Crystal record: Sc2ZnSnO6 (R-3)

This crystal was built from La2ZnPtO6 (R-3; itself a constructed crystal) by replacing Pt by Ti, then replacing La by Sc, then replacing Ti by Sn.

r2SCAN: meta-GGA DFT (our DFT code), gave the structure
HSE06: hybrid DFT (our DFT code), relaxed for itself
PBEsol: plane-wave DFT (our DFT code), relaxed for itself

Computing times, on virtual CPUs of a shared AMD EPYC server
Method | k-points | One run
r2SCAN (our DFT code) | 7×7×7 | 61 s on 1 CPU
PBEsol (our DFT code) | 7×7×7 | 34 s on 1 CPU
r2SCAN (our DFT code, second run) | 7×7×7 | 36 s on 1 CPU
TASK (VASP) | 7×7×7 | not given
r2SCAN0 (VASP) | 3×3×3 | not given
HSE06 (our DFT code) | 7×7×7 | 64 s on 6 CPUs
HSE06 (VASP) | 4×4×4 | not given
HSE06+BSE (VASP) | 6×6×6 | not given
One run is the wall time to compute the 10-atom cell from scratch, at fixed geometry with those k-points, plus any analysis of its bands, orbitals and charges, which differs between methods. Semilocal runs correct the energies, forces and stresses of r2SCAN0 (VASP) for a coarse k-mesh, and a single run's time leaves them out. The time of a method with +BSE in its name includes its semilocal bands and screening, but not the run whose gap it borrows.

The crystal is trigonal (R-3). Its primitive cell in POSCAR format:
Sc2ZnSnO6
1.0
2.67 1.5415 4.8696
-2.67 1.5415 4.8696
0 -3.083 4.8696
O Zn Sc Sn
6 1 2 1
Direct
0.2893 0.6066 0.8794
0.7107 0.3934 0.1206
0.8794 0.2893 0.6066
0.1206 0.7107 0.3934
0.6066 0.8794 0.2893
0.3934 0.1206 0.7107
0 0 0
0.2973 0.2973 0.2973
0.7027 0.7027 0.7027
0.5 0.5 0.5

Sc has 6 O at 2.03 to 2.26 Å; Zn has 6 O at 2.14 Å; Sn has 6 O at 2.07 Å.

Property | r2SCAN | HSE06 | PBEsol
Band gap (eV) | 3.79 | 4.90 | 3.04
Formation energy (eV/atom) | −2.699 | −2.571 | −2.520
Volume per atom (Å³) | 12.03 | 12.04 | 12.00
Bulk modulus (GPa) | n/a | n/a | 145
Harmonic-mean electron mass (m_e) | 0.501 | 0.467 | 0.493
Harmonic-mean hole mass (m_e) | 2.41 | 2.20 | 2.54

In r2SCAN the gap is indirect; the valence edge is mainly O p. Local-orbital LDA in the program CP2K disagrees on the harmonic-mean hole mass, giving 3.44 m_e. r2SCAN0 typically makes a semiconductor's gap 0.7 eV too wide. The hybrid r2SCAN0 in the program VASP disagrees on the band gap, giving 6.19 eV. Excitons were added by the Bethe-Salpeter equation (HSE06+BSE, in VASP), on PBEsol bands moved rigidly to the gap of HSE06. The equation's k-mesh and limited bands can put its refractive index 5% off, or 10% near the absorption edge. HSE06's gap is often 1 to 3 eV too narrow in a wide-gap crystal, and about 1 eV in a thin film, which puts the excitons too low by as much, and an index up to 15% too high. In HSE06+BSE, the mean refractive index at 589 nm is 2.11.

At 0 K, r2SCAN finds no imaginary vibration at the zone centre.